Relaxed structures: amorphous SiO2/HfO2 with an oxide layer of 75% Cs and 25% Na

Each slab has the added oxide between SiO2 below and HfO2 above. Learned potentials melted, quenched and relaxed it. DFT then relaxed only its middle, for up to 12 steps.

A slab (Cs6Hf24Na2O100Si24), relaxed in r2SCAN:
156
Lattice="10.5 0 0 0 10.5 0 0 0 31" pbc="T T F"
O 8.5 3.417 5.35
O 6.526 1.433 5.869
Si 7.221 2.867 6.27
O 3.839 0.305 6.438
O 5.876 3.805 6.483
Si 9.366 3.855 6.74
Si 5.399 0.698 6.835
O 9.153 5.465 6.892
O 0.466 3.497 6.96
O 6.089 9.77 7.103
O 1.533 9.385 7.289
Si 2.679 0.043 7.586
O 8.234 2.994 7.622
O 3.312 3.668 7.583
O 7.688 7.738 7.68
O 1.906 1.447 7.818
Si 4.943 3.433 7.793
Si 1.785 3.06 7.885
O 5.182 1.82 8.025
Si 8.811 6.591 8.013
O 10.291 7.312 8.205
Si 6.584 8.789 8.27
Si 1.046 8.331 8.468
O 2.461 7.602 8.912
O 5.242 8.067 8.893
O 3.459 9.999 8.932
O 5.672 4.279 8.973
O 8.081 5.749 9.21
O 7.314 9.8 9.319
O 1.367 3.552 9.381
Si 3.756 8.474 9.464
O 0.505 9.265 9.682
Si 6.877 4.928 9.923
O 0.596 1.55 10.653
Si 1.232 3.001 10.839
Si 7.763 10.073 10.833
O 6.237 6.098 10.871
O 8.681 0.879 11.032
O 7.49 3.856 11.036
O 3.745 8.238 11.042
O 8.689 8.77 11.163
Si 10.341 8.832 11.163
O 2.643 2.792 11.537
O 0.377 4.022 11.716
Si 10.108 1.049 11.807
O 4.263 4.796 11.804
O 0.354 7.436 11.763
O 6.496 10.403 11.837
O 5.012 2.201 11.898
Si 5.497 5.735 12.248
O 0.132 10.056 12.21
Si 3.906 3.315 12.311
Si 3.649 7.871 12.601
Si 5.993 1.199 12.691
Si 7.544 3.718 12.675
O 5.026 7.073 13.016
O 10.09 2.043 13.053
O 2.468 6.918 13.104
O 7.178 2.201 13.179
O 6.45 4.836 13.232
Si 10.49 3.834 13.304
Si 0.821 6.951 13.294
O 3.542 9.282 13.327
O 8.853 4.13 13.511
O 0.361 5.456 13.694
O 2.571 1.168 13.862
O 3.667 3.467 13.927
O 5.216 0.648 14.015
Si 3.696 0.054 14.263
O 0.332 7.928 14.44
O 1.054 3.278 14.529
Si 2.506 2.588 14.696
Cs 0.17 0.008 15.346
Cs 8.503 6.592 15.402
O 3.432 10.186 15.774
O 2.903 2.349 16.238
Cs 7.076 0.034 16.459
Cs 2.547 7.472 16.638
Cs 4.852 4.434 16.962
Hf 3.427 0.704 17.578
Cs 0.108 3.221 17.649
O 4.671 9.653 17.927
O 7.383 8.198 18.186
O 1.623 0.597 18.35
O 0.797 6.343 18.508
O 8.414 1.305 18.564
O 4.715 6.775 18.608
O 4.576 1.771 18.762
Na 9.414 7.644 18.944
Na 6.73 2.741 19.017
Hf 5.746 8.514 19.093
O 10.167 4.291 20.148
O 2.931 4.561 20.143
O 6.069 4.688 20.102
O 10.031 9.68 20.075
O 6.387 10.386 20.109
O 3.152 9.823 20.229
Hf 1.273 0.36 20.323
Hf 1.024 5.795 20.303
Hf 8.4 0.599 20.355
Hf 4.461 5.954 20.387
Hf 4.644 0.778 20.688
O 10.293 1.572 21.032
O 2.584 1.737 21.049
O 5.079 7.791 21.025
O 2.61 6.934 21.117
O 10.121 7.002 21.114
O 7.831 2.408 21.185
O 4.981 2.436 21.699
Hf 9.791 3.396 21.794
Hf 6.516 3.824 21.845
Hf 3.069 3.477 21.852
Hf 3.347 8.637 21.863
Hf 9.988 8.74 21.925
O 1.326 9.645 22.163
O 8.439 9.93 22.233
O 1.219 4.351 22.288
O 4.665 4.884 22.324
O 8.279 4.675 22.384
O 4.601 10.159 22.372
O 3.018 3.464 23.996
O 6.515 3.468 23.999
O 10.021 3.472 23.994
O 3.02 8.716 23.987
O 6.519 8.72 23.991
O 10.019 8.722 23.995
O 3.021 0.743 24.189
O 6.521 0.747 24.184
O 10.021 0.748 24.181
O 3.019 5.99 24.183
O 6.521 5.995 24.186
O 10.018 5.999 24.192
Hf 1.266 4.88 24.478
Hf 4.769 4.875 24.477
Hf 8.27 4.882 24.48
Hf 1.27 10.13 24.473
Hf 4.771 10.129 24.473
Hf 8.271 10.131 24.474
Hf 3.02 2.213 25.58
Hf 6.521 2.213 25.579
Hf 10.021 2.215 25.576
Hf 3.021 7.463 25.571
Hf 6.521 7.466 25.574
Hf 10.02 7.469 25.58
O 8.272 3.507 25.95
O 1.272 8.759 25.946
O 4.769 8.758 25.945
O 8.269 8.76 25.948
O 1.268 1.065 26.002
O 4.773 1.066 26.001
O 8.271 1.065 26.002
O 1.266 3.507 25.952
O 4.765 3.508 25.956
O 1.272 6.318 26.003
O 4.77 6.317 25.997
O 8.268 6.319 26.008

A slab (Cs6Hf24Na2O100Si24), relaxed in r2SCAN:
156
Lattice="10.5 0 0 0 10.5 0 0 0 30" pbc="T T F"
O 1.021 2.878 5.346
O 8.848 3.365 5.326
O 9.662 0.844 5.477
O 3.728 3.622 5.512
O 1.872 5.429 5.533
O 8.934 8.699 5.474
O 8.555 5.945 5.556
O 5.6 1.878 5.814
O 6.349 4.383 5.808
Si 10.038 2.383 5.866
Si 2.183 3.877 5.942
Si 7.954 4.515 6.072
O 3.03 7.819 6.16
Si 8.817 10.15 6.209
Si 5.149 3.364 6.26
Si 9.135 7.288 6.275
O 4.617 9.996 6.329
O 7.244 10.468 6.325
Si 1.817 6.752 6.488
O 0.26 7.228 6.453
Si 5.798 0.552 6.705
Si 4.233 8.568 6.995
O 5.679 7.827 7.19
O 10.024 2.492 7.494
O 2.139 3.711 7.563
O 8.223 7.359 7.634
O 8.171 4.303 7.688
O 9.385 9.998 7.71
O 4.959 3.397 7.888
O 2.187 6.271 8
O 5.723 0.973 8.287
Si 9.48 3.697 8.436
Si 6.803 7.678 8.359
O 0.044 4.913 8.539
O 3.749 8.803 8.509
O 1.15 9.013 8.507
Si 1.66 4.864 8.595
Si 10.202 9.527 8.991
Si 5.274 2.391 9.084
O 6.505 6.229 9.114
O 0.102 0.554 9.383
O 6.765 8.903 9.387
Si 2.495 8.801 9.491
O 9.474 2.93 9.91
O 6.263 3.453 9.916
O 4.014 2.163 10.053
Si 5.981 5.086 10.145
O 1.94 4.705 10.152
Si 10.464 1.698 10.442
O 4.411 5.415 10.409
O 2.769 7.496 10.418
O 9.586 8.926 10.357
O 2.584 9.99 10.577
O 1.458 2.159 10.751
Si 6.577 9.197 10.987
Si 2.977 2.199 11.315
O 5.098 9.687 11.323
Si 3.63 6.507 11.375
O 7.641 10.325 11.461
O 6.769 5.332 11.552
Si 9.213 9.899 11.733
O 9.859 0.934 11.759
Si 1.692 4.631 11.793
O 7.099 7.87 11.758
Na 9.598 6.822 11.891
Si 3.581 9.976 11.913
O 3.498 1.062 12.327
O 2.834 3.514 12.25
O 0.213 4.627 12.333
O 2.466 5.964 12.363
O 4.817 6.964 12.377
Si 6.409 6.607 12.557
Cs 8.127 3.195 12.859
O 9.629 9.014 12.954
O 3.153 9.069 13.098
Na 1.161 8.956 13.836
O 6.941 6.342 13.996
Cs 1.268 5.27 15.45
Cs 4.506 8.019 15.391
Cs 8.612 7.959 15.802
O 1.076 8.236 15.882
Cs 0.836 0.937 16.65
Cs 6.219 1.305 16.745
O 8.517 10.366 17.229
O 3.037 6.655 17.553
Hf 1.466 7.957 17.721
O 2.723 9.69 17.852
O 10.455 6.515 17.978
O 0.055 8.957 19.035
O 7.915 8.222 19.136
Hf 8.774 10.186 19.098
O 10.061 1.407 19.212
O 7.488 1.55 19.192
O 5.245 4.776 19.172
O 8.338 4.797 19.248
O 4.737 1.263 19.279
O 5.038 8.376 19.257
Hf 3.82 6.437 19.398
Hf 9.15 6.667 19.477
O 2.154 2.175 19.568
Hf 3.67 9.936 19.56
Hf 3.751 3.287 19.689
Hf 8.783 2.968 19.843
O 2.712 4.908 19.89
O 2.478 7.887 19.908
Hf 6.182 1.273 20.804
Hf 0.84 1.377 20.812
Hf 6.402 8.337 20.773
O 7.391 10.118 20.758
Hf 6.402 4.956 20.891
Hf 0.886 8.611 20.9
O 2.176 10.277 20.856
O 7.496 6.586 20.986
O 10.224 6.934 21.114
O 7.306 3.115 21.162
O 4.951 6.567 21.237
O 10.134 2.996 21.285
O 4.773 3.099 21.321
O 4.946 10.081 21.312
O 10.114 10.2 21.293
O 0.833 1.396 22.946
O 0.834 8.397 22.948
O 6.086 1.399 22.966
O 0.833 4.891 22.95
O 6.084 4.898 22.965
O 6.086 8.393 22.964
O 8.805 1.392 23.15
O 8.804 4.894 23.143
O 8.805 8.392 23.14
O 3.558 1.395 23.153
O 3.559 4.892 23.156
O 3.56 8.397 23.155
Hf 9.922 3.144 23.428
Hf 4.677 6.645 23.448
Hf 9.924 6.643 23.428
Hf 4.674 10.146 23.448
Hf 9.922 10.143 23.427
Hf 4.676 3.143 23.451
Hf 2.081 1.393 24.536
Hf 7.341 1.391 24.547
Hf 2.085 4.89 24.538
Hf 7.341 4.893 24.545
Hf 2.085 8.394 24.536
Hf 7.343 8.39 24.543
O 0.791 3.143 24.903
O 6.047 3.147 24.925
O 0.792 6.644 24.902
O 6.045 6.645 24.924
O 0.789 10.149 24.901
O 6.045 10.146 24.919
O 3.233 3.141 24.972
O 8.489 3.144 24.961
O 3.232 6.643 24.965
O 8.49 6.643 24.959
O 3.23 10.144 24.969
O 8.489 10.137 24.961

A slab (Cs6Hf24Na2O100Si24), relaxed in r2SCAN:
156
Lattice="10.5 0 0 0 10.5 0 0 0 30" pbc="T T F"
O 0.058 4.29 5.203
O 0.013 8.662 5.195
O 9.067 2.102 5.311
O 8.322 10.027 5.273
O 1.52 6.485 5.445
O 8.272 7.332 5.468
O 2.578 8.879 5.534
O 6.614 1.457 5.592
O 2.605 4.09 5.568
O 8.034 4.657 5.665
Si 9.034 8.709 5.844
Si 8.101 0.973 5.947
Si 9.26 3.594 5.872
Si 1.323 4.971 5.942
Si 1.286 8.006 5.923
O 4.821 10.1 5.958
O 4.25 2.17 6.052
O 4.728 7.453 6.089
Si 5.319 1.043 6.448
O 4.949 4.838 6.39
Si 3.943 8.838 6.384
Si 3.852 3.66 6.48
Si 8.076 6.075 6.472
Si 5.199 6.271 7.095
O 6.773 6.34 7.356
O 9.481 3.463 7.489
O 1.049 8.034 7.535
O 9.126 8.83 7.469
O 8.233 0.871 7.57
O 1.112 4.947 7.57
O 9.29 6.03 7.553
O 5.707 0.946 8.038
O 3.523 3.583 8.04
O 3.565 8.89 7.963
Si 10.117 4.784 8.193
O 4.507 6.543 8.542
Si 10.39 8.672 8.471
Si 7.152 0.854 8.789
O 1.491 1.993 8.817
O 0.623 10.024 8.929
Si 2.747 2.945 9.25
Si 3.847 7.89 9.221
O 7.251 2.178 9.739
O 9.986 7.768 9.728
Si 0.792 0.853 9.799
O 10.002 4.754 9.771
O 7.605 10.138 9.789
O 3.756 2.045 10.137
O 2.566 7.338 10.082
O 2.179 4.142 10.18
O 4.699 8.749 10.304
O 9.812 0.993 10.46
Si 8.601 0.041 11.034
O 1.757 0.71 11.096
Si 9.572 4.744 11.322
Si 9.859 7.727 11.328
Si 7.25 2.512 11.357
Si 3.155 1.458 11.524
O 8.38 3.723 11.598
O 9.129 6.3 11.721
Si 2.352 7.203 11.69
Si 1.997 4.199 11.774
O 9.111 9.134 11.761
Si 4.6 9.184 11.908
O 7.849 1.069 12.043
O 5.906 2.901 12.027
O 0.82 7.635 12.027
O 4.08 0.27 12.094
O 0.408 4.295 12.156
O 2.626 5.656 12.236
O 2.683 2.832 12.392
O 3.364 8.19 12.461
O 5.918 8.958 12.701
Cs 6.108 5.569 13.072
Na 5.806 1.221 13.548
Na 7.423 9.221 14.219
O 4.274 1.605 15.133
Cs 3.244 4.36 15.336
Cs 9.752 1.416 15.356
O 6.712 3.408 15.393
O 7.08 0.37 15.686
Cs 3.772 8.106 15.887
Cs 9.442 6.326 16.143
O 7.395 8.13 16.086
Hf 5.993 1.922 16.344
O 1.8 10.101 16.488
Hf 3.106 1.121 16.687
O 1.628 2.552 16.726
O 4.877 0.053 17.252
Cs 6.173 5.587 17.392
Hf 6.819 9.47 17.354
O 4.435 2.57 17.636
O 0.175 7.93 18.112
O 2.879 5.227 18.161
O 5.544 8.194 18.175
O 6.845 1.333 18.301
O 10.474 0.932 18.523
Hf 0.816 2.865 18.501
O 0.255 4.874 18.466
Hf 1.271 9.721 18.458
O 9.271 3.062 18.729
O 2.821 0.632 18.828
O 2.724 8.164 18.787
O 8.312 9.62 18.769
Hf 1.471 6.439 18.993
O 8.3 6.439 19.052
Hf 4.825 1.101 19.196
Hf 8.493 1.312 19.472
O 4.915 6.14 19.798
Hf 9.256 8.083 19.793
Hf 3.766 4.514 19.872
Hf 9.025 4.791 19.944
Hf 4.507 8.08 19.869
O 1.954 3.129 20.138
O 4.916 2.785 20.226
O 5.497 9.965 20.195
O 0.436 9.348 20.284
O 7.624 3.092 20.527
O 10.431 6.494 20.464
O 2.374 5.807 20.695
O 8.038 0.488 21.266
O 0.064 1.134 21.482
O 3.136 8.771 21.465
O 10.276 4.23 21.57
O 8.07 5.371 21.688
O 8.242 8.202 21.743
O 4.653 4.585 21.804
O 5.557 7.959 21.885
Hf 1.16 2.754 22.049
Hf 6.144 3.067 22.07
Hf 1.446 9.909 22.085
O 5.45 1.145 22.225
Hf 6.586 9.805 22.152
Hf 1.052 6.016 22.307
O 0.594 7.985 22.421
O 2.473 1.305 22.576
Hf 6.724 6.488 22.832
Hf 9.144 0.99 22.995
O 7.778 2.485 23.117
O 2.088 4.211 23.056
Hf 8.933 4.298 23.212
Hf 3.932 8.125 23.288
O 6.655 4.561 23.519
O 2.636 6.538 23.514
Hf 9.317 8.269 23.454
O 10.24 2.678 23.638
Hf 3.942 4.798 23.619
O 10.465 10.04 23.606
Hf 4.059 0.895 23.658
O 10.016 5.958 23.698
O 7.966 9.947 23.661
O 2.737 9.687 23.818
O 5.25 9.706 23.778
O 4.39 2.845 24.133
O 5.021 6.511 24.052
O 7.783 7.247 24.225

A slab (Cs6Hf24Na2O100Si24), relaxed in r2SCAN:
156
Lattice="10.5 0 0 0 10.5 0 0 0 30" pbc="T T F"
O 4.976 3.59 5.355
O 7.311 4.863 5.407
O 5.118 6.359 5.416
O 6.064 8.851 5.468
O 5.819 0.955 5.557
O 8.28 0.032 5.688
O 0.345 1.408 5.734
O 8.697 2.614 5.662
O 3.318 1.573 5.834
Si 5.746 4.946 5.872
Si 4.845 2.131 6.107
Si 5.002 7.804 6.145
O 3.46 8.271 6.071
Si 6.719 10.214 6.092
Si 9.296 1.217 6.238
Si 8.514 4.124 6.219
O 9.864 5.05 6.165
Si 1.825 1.175 6.412
O 1.703 10.051 6.417
O 1.164 7.209 6.623
Si 2.095 8.552 6.897
Si 0.31 5.913 7.197
O 5.679 4.941 7.504
O 5.481 2.404 7.618
O 1.847 2.175 7.7
O 7.958 3.794 7.716
O 5.318 7.782 7.745
O 6.62 9.999 7.73
O 9.252 0.925 7.867
O 1.253 4.799 7.929
Si 6.4 3.652 8.188
O 9.771 6.56 8.222
O 2.117 8.838 8.496
Si 1.799 3.466 8.678
Si 5.643 9.071 8.679
O 8.858 8.914 8.896
O 4.357 10.012 8.997
Si 8.882 0.039 9.156
O 3.305 3.731 9.293
Si 9.72 7.594 9.489
Si 3.031 9.35 9.681
O 6.428 3.779 9.765
O 7.549 0.632 9.917
O 6.138 8.538 10.135
O 10.07 0.266 10.237
O 1.149 3.393 10.172
Na 8.432 4.817 10.296
O 0.672 7.517 10.277
O 3.254 7.903 10.401
O 2.357 0.021 10.551
O 8.748 7.008 10.64
Si 2.814 3.846 10.897
Si 2.032 7.065 11.132
O 2.237 5.46 11.276
Si 5.938 3.784 11.356
Si 7.146 0.954 11.466
O 4.369 4.117 11.556
O 6.156 2.174 11.708
Si 9.843 0.122 11.833
Si 6.042 8.686 11.764
O 2.658 2.379 11.911
Si 2.225 0.818 11.963
O 7.003 4.616 12.15
O 6.318 10.24 12.119
Si 8.774 7.577 12.209
O 9.451 9.103 12.187
O 8.582 1.094 12.264
O 0.681 0.688 12.532
O 7.182 7.821 12.483
O 4.68 8.309 12.519
O 2.066 7.833 12.597
O 3.085 10.374 13.003
O 9.445 6.637 13.237
Si 3.285 8.737 13.249
Cs 9.966 3.884 13.256
Cs 4.933 1.893 14.547
Cs 6.568 6.007 14.812
O 3.402 8.423 14.8
Cs 10.178 7.8 15.698
O 9.879 4.735 15.926
Cs 2.43 5.12 16.226
O 3.296 0.317 16.453
Hf 3.833 8.924 16.733
O 5.656 8.189 16.844
Cs 10.406 0.957 16.885
O 7.06 3.968 17.291
Hf 8.929 4.73 17.548
O 7.974 6.637 17.476
O 2.344 7.927 17.497
O 2.144 2.759 17.623
Hf 3.236 1.348 18.164
O 5.072 2.18 18.382
O 9.695 3.052 18.525
Hf 6.674 7.58 18.501
O 4.609 9.855 18.606
O 10.443 8.977 18.68
O 10.294 5.944 18.771
O 5.452 5.959 18.796
O 7.572 9.749 18.916
Hf 6.144 3.936 19.079
Hf 1.257 7.391 19.126
Hf 6.169 0.626 19.261
Na 1.285 3.906 19.308
O 2.528 5.708 19.25
O 2.459 0.428 19.741
O 7.209 2.215 19.842
O 7.891 4.647 19.833
O 7.963 7.583 20.161
Hf 9.236 9.31 20.163
Hf 9.107 2.64 20.356
Hf 4.073 6.143 20.39
Hf 9.183 6.01 20.502
O 2.59 7.918 20.498
Hf 3.691 9.56 20.497
O 9.785 0.758 20.63
O 5.044 4.384 20.804
O 5.129 7.877 20.763
O 5.254 0.458 20.921
O 10.438 7.685 20.898
O 10.278 4.236 20.971
O 3.88 6.009 22.546
O 9.127 6.014 22.546
O 3.877 9.525 22.544
O 9.126 9.524 22.542
O 3.877 2.516 22.552
O 9.128 2.512 22.551
O 1.153 2.514 22.75
O 6.403 2.51 22.74
O 1.15 6.011 22.743
O 6.401 6.007 22.747
O 1.15 9.515 22.74
O 6.4 9.51 22.744
Hf 0.034 0.764 23.035
Hf 5.284 0.761 23.032
Hf 0.036 4.26 23.038
Hf 5.285 4.257 23.037
Hf 0.037 7.764 23.03
Hf 5.29 7.759 23.034
Hf 2.621 2.512 24.137
Hf 7.868 2.508 24.133
Hf 2.622 6.011 24.129
Hf 7.873 6.008 24.132
Hf 2.621 9.515 24.127
Hf 7.873 9.512 24.129
O 3.91 0.764 24.506
O 9.159 0.76 24.507
O 3.912 4.263 24.51
O 9.16 4.263 24.506
O 3.914 7.764 24.499
O 9.165 7.765 24.499
O 1.468 0.761 24.561
O 6.717 0.761 24.558
O 1.472 4.265 24.564
O 6.72 4.256 24.562
O 1.475 7.763 24.552
O 6.725 7.759 24.558

A slab (Cs6Hf24Na2O100Si24), relaxed in r2SCAN:
156
Lattice="10.5 0 0 0 10.5 0 0 0 31" pbc="T T F"
O 4.485 0.013 5.299
O 4.401 7.62 5.362
O 4.502 2.638 5.846
O 2.312 8.982 5.939
Si 3.951 9.093 5.898
O 3.802 5.15 6.041
Si 5.057 1.201 6.296
O 6.688 1.162 6.461
Si 4.222 6.594 6.643
O 2.048 3.235 6.673
Si 3.596 3.694 6.69
O 0.42 6.954 7.076
Si 1.615 8.083 7.148
O 8.996 0.065 7.348
O 10.227 4.294 7.299
O 5.656 6.439 7.385
O 4.698 9.013 7.362
O 8.428 6.353 7.574
O 2.917 7.122 7.557
Si 7.608 0.792 7.777
O 4.47 0.941 7.813
Si 0.862 3.185 7.774
Si 9.959 5.845 7.815
O 0.916 9.347 7.949
O 0.477 1.61 7.957
Si 10.395 0.1 8.21
O 4.059 3.789 8.237
Si 6.963 6.134 8.277
Si 5.059 10.08 8.51
O 8.03 2.126 8.649
O 6.933 4.547 8.568
O 6.671 10.283 8.676
O 1.39 3.783 9.2
Si 7.193 3.247 9.447
O 10.352 5.876 9.404
O 6.963 7.203 9.514
O 5.833 2.408 9.713
Si 4.364 3.118 9.662
O 4.317 9.607 9.826
O 9.957 10.479 9.774
Si 1.008 5.013 10.178
O 2.454 5.708 10.314
O 3.323 2.104 10.364
O 4.688 4.329 10.718
O 7.835 3.816 10.837
Si 7.284 7.788 10.992
O 4.279 7.42 11.073
O 8.71 8.598 11.148
Si 10.021 9.608 11.134
O 0.93 8.851 11.258
Si 4.514 9.119 11.399
O 0.467 4.643 11.633
Si 3.197 6.372 11.582
O 6.191 8.825 11.633
O 4.617 0.346 11.907
Si 3.459 1.465 11.88
O 7.398 6.405 11.878
Si 7.586 4.813 12.12
Si 4.716 4.133 12.327
O 9.974 0.082 12.438
O 1.982 1.109 12.42
Cs 7.25 1.102 12.508
O 1.959 6.9 12.463
O 3.292 9.064 12.548
Si 1.768 8.507 12.646
O 10.233 2.524 12.825
O 4.09 2.718 12.797
O 3.835 5.393 12.796
O 6.242 4.248 12.871
Si 10.376 4.118 13.06
O 8.804 4.639 13.13
Si 0.524 1.143 13.228
O 1.067 8.707 14.021
O 0.578 4.609 14.387
Cs 9.065 7.621 14.376
Na 2.011 6.281 14.567
O 0.636 1.062 14.785
Cs 5.528 7.153 15.261
Cs 8.609 1.896 16.036
Cs 2.852 2.907 16.108
O 7.757 9.314 16.267
Na 10.147 5.012 16.421
O 7.716 5.44 16.376
O 2.945 6.858 16.443
Cs 2.105 9.693 16.426
O 1.36 4.737 18.102
O 4.31 4.768 18.071
Hf 8.158 9.096 18.076
Hf 7.574 5.222 18.232
Hf 2.923 6.149 18.172
O 6.627 3.279 18.443
O 8.629 6.994 18.637
O 9.067 3.905 18.684
O 10.133 9.069 18.683
O 8.528 0.654 18.806
O 0.916 1.844 18.9
O 3.877 2.175 18.853
O 1.52 7.227 19.226
O 6.611 9.063 19.264
O 2.099 10.113 19.304
Hf 0.411 3.757 19.499
O 4.058 7.46 19.514
Hf 4.96 3.708 19.619
Hf 10.416 0.252 19.738
O 6.222 5.71 19.679
Hf 7.758 2.387 19.841
Hf 10.182 7.288 19.956
Hf 2.719 1.363 20.169
Hf 2.689 8.569 20.467
O 6.393 1.105 20.703
O 10.47 5.389 20.749
O 9.566 2.301 20.798
O 3.946 4.958 20.994
Hf 7.059 9.789 21.017
O 1.631 3.148 21.067
O 6.57 3.425 21.128
Hf 5.202 6.604 21.104
O 0.817 8.408 21.242
O 9.042 9.86 21.154
O 1.046 0.582 21.475
O 4.052 2.36 21.477
O 3.494 10.28 21.52
O 9.145 7.272 21.932
O 6.406 8.14 21.892
O 3.488 7.533 22.151
Hf 0.217 2.141 22.511
Hf 3.018 3.905 22.535
Hf 5.723 2.048 22.603
Hf 10.349 5.699 22.833
O 6.144 5.899 22.843
Hf 10.227 9.102 22.837
O 6.416 0.054 22.963
O 1.872 5.425 23.108
Hf 2.775 0.334 23.343
O 9.965 3.758 23.39
Hf 7.637 7.377 23.425
O 9.924 0.59 23.486
O 2.023 2.262 23.516
O 4.657 3.886 23.617
O 1.49 9.389 23.647
O 7.445 2.465 23.681
O 0.403 7.3 23.895
Hf 2.494 7.458 23.898
O 8.58 9.056 24.042
O 8.701 5.799 24.131
O 4.491 1.076 24.167
Hf 8.213 0.715 24.601
Hf 5.299 5.599 24.64
O 3.611 9.19 24.599
Hf 5.531 9.641 24.581
Hf 8.337 3.841 24.816
O 6.097 7.669 24.751
O 3.545 6.33 25.143
O 6.683 4.6 25.615
O 8.936 2.186 25.72
O 6.771 0.022 25.771

A slab (Cs6Hf24Na2O100Si24), relaxed in r2SCAN:
156
Lattice="10.5 0 0 0 10.5 0 0 0 30" pbc="T T F"
O 0.985 2.749 5.268
O 1.237 5.369 5.394
O 4.037 5.784 5.465
O 2.121 0.061 5.642
O 10.129 0.573 5.642
O 2.299 7.861 5.619
O 9.185 4.072 5.85
Si 2.515 6.272 5.942
O 8.583 8.67 5.947
Si 1.067 1.28 5.977
O 7.373 2.01 6.03
Si 0.334 4.105 5.965
O 6.572 4.59 5.953
O 6.233 7.219 6.013
Si 5.492 5.781 6.279
Si 7.741 3.559 6.481
Si 1.964 9.177 6.517
O 6.373 9.893 6.486
Si 7.108 8.425 6.646
Si 9.562 9.841 6.555
Si 7.122 0.737 7.045
O 0.416 9.106 7.067
O 1.441 1.63 7.546
O 8.574 0.166 7.572
O 0.587 4.054 7.565
O 2.531 6.176 7.56
O 5.068 5.57 7.84
O 2.905 9.26 7.843
O 7.752 3.458 8.137
O 3.155 3.699 8.11
O 7.347 8.009 8.205
O 6.284 1.317 8.301
Si 1.657 3.068 8.282
Si 3.575 5.255 8.394
Si 6.893 2.523 9.185
O 4.183 7.338 9.242
Si 3.121 8.475 9.274
O 9.748 8.823 9.537
Si 8.164 8.527 9.584
O 0.908 3.006 9.706
Na 6.017 6.398 9.704
O 1.653 7.829 9.729
O 5.694 3.179 10.028
O 3.81 4.971 10.049
O 7.987 1.871 10.16
O 10.002 5.307 10.349
O 3.52 9.616 10.38
O 7.989 7.142 10.458
O 7.563 9.767 10.486
Si 0.48 8.488 10.592
Si 0.281 3.981 10.823
Si 4.765 4.093 11.019
O 2.563 1.434 11.06
Si 8.057 0.668 11.222
Si 9.159 6.344 11.293
O 1.129 9.701 11.413
Si 2.652 10.345 11.548
O 1.619 4.16 11.74
O 5.856 5.078 11.73
O 10.261 7.476 11.699
O 9.566 0.637 11.841
O 9.748 3.194 11.77
Si 2.356 2.707 12.024
O 3.908 3.283 12.184
O 7.101 1.004 12.491
O 8.4 5.564 12.463
Si 10.093 1.931 12.717
Si 6.904 5.069 13.039
Cs 5.752 8.762 12.973
O 3.219 10.179 13.006
O 1.199 2.052 13.099
O 7.013 3.499 13.5
Si 7.397 1.943 13.86
O 9.086 1.99 13.987
O 6.431 6.074 14.13
Cs 2.523 7.685 14.562
O 6.715 1.294 15.111
Cs 3.2 1.166 15.541
Cs 9.853 4.93 15.817
Cs 9.913 10.371 16.009
Cs 4.891 5.029 16.177
O 0.824 7.826 16.618
O 0.991 2.598 16.661
O 4.407 8.443 16.714
Na 6.01 10.287 16.697
O 3.031 3.925 18.438
Hf 0.932 2.566 18.534
O 9.543 3.731 18.476
O 6.194 3.756 18.549
O 6.284 6.514 18.512
Hf 0.77 7.66 18.493
Hf 4.628 7.827 18.499
O 6.463 9.049 18.503
O 9.538 8.977 18.525
O 9.651 1.239 18.579
O 2.812 1.331 18.582
O 6.184 1.264 18.572
O 9.579 6.431 18.554
O 2.757 6.801 18.592
Hf 7.933 2.589 19.017
Hf 4.483 2.654 19.084
Hf 7.97 7.808 19.071
O 1.21 9.336 19.643
O 4.31 9.365 19.805
O 1.032 4.056 20.024
Hf 2.745 5.293 20.02
Hf 9.773 10.383 20.04
Hf 2.689 0.072 20.137
Hf 9.761 5.09 20.082
Hf 6.191 5.194 20.118
Hf 6.227 10.382 20.065
O 7.945 3.988 20.426
O 0.936 1.231 20.548
O 7.949 1.256 20.538
O 4.486 4.013 20.51
O 0.923 6.509 20.506
O 4.536 6.534 20.513
O 7.984 9.255 20.491
O 4.507 1.274 20.609
O 7.937 6.498 20.598
O 2.714 0.104 22.219
O 6.223 0.108 22.217
O 9.724 0.107 22.212
O 2.712 5.356 22.221
O 6.221 5.361 22.217
O 9.719 5.361 22.223
O 2.717 2.628 22.419
O 6.22 2.632 22.409
O 9.718 2.635 22.41
O 2.727 7.881 22.416
O 6.226 7.884 22.407
O 9.729 7.882 22.415
Hf 0.966 1.514 22.702
Hf 4.47 1.517 22.704
Hf 7.971 1.516 22.698
Hf 0.976 6.765 22.709
Hf 4.476 6.768 22.702
Hf 7.976 6.768 22.703
Hf 2.718 4.1 23.804
Hf 6.221 4.102 23.798
Hf 9.718 4.101 23.804
Hf 6.229 9.35 23.799
Hf 2.727 9.35 23.804
Hf 9.729 9.353 23.8
O 0.97 0.139 24.173
O 4.472 0.141 24.172
O 7.98 0.141 24.168
O 0.964 2.948 24.231
O 4.472 2.952 24.229
O 7.968 2.951 24.227
O 0.97 5.389 24.181
O 4.468 5.392 24.17
O 7.967 5.393 24.176
O 0.981 8.197 24.236
O 4.482 8.2 24.231
O 7.976 8.2 24.229
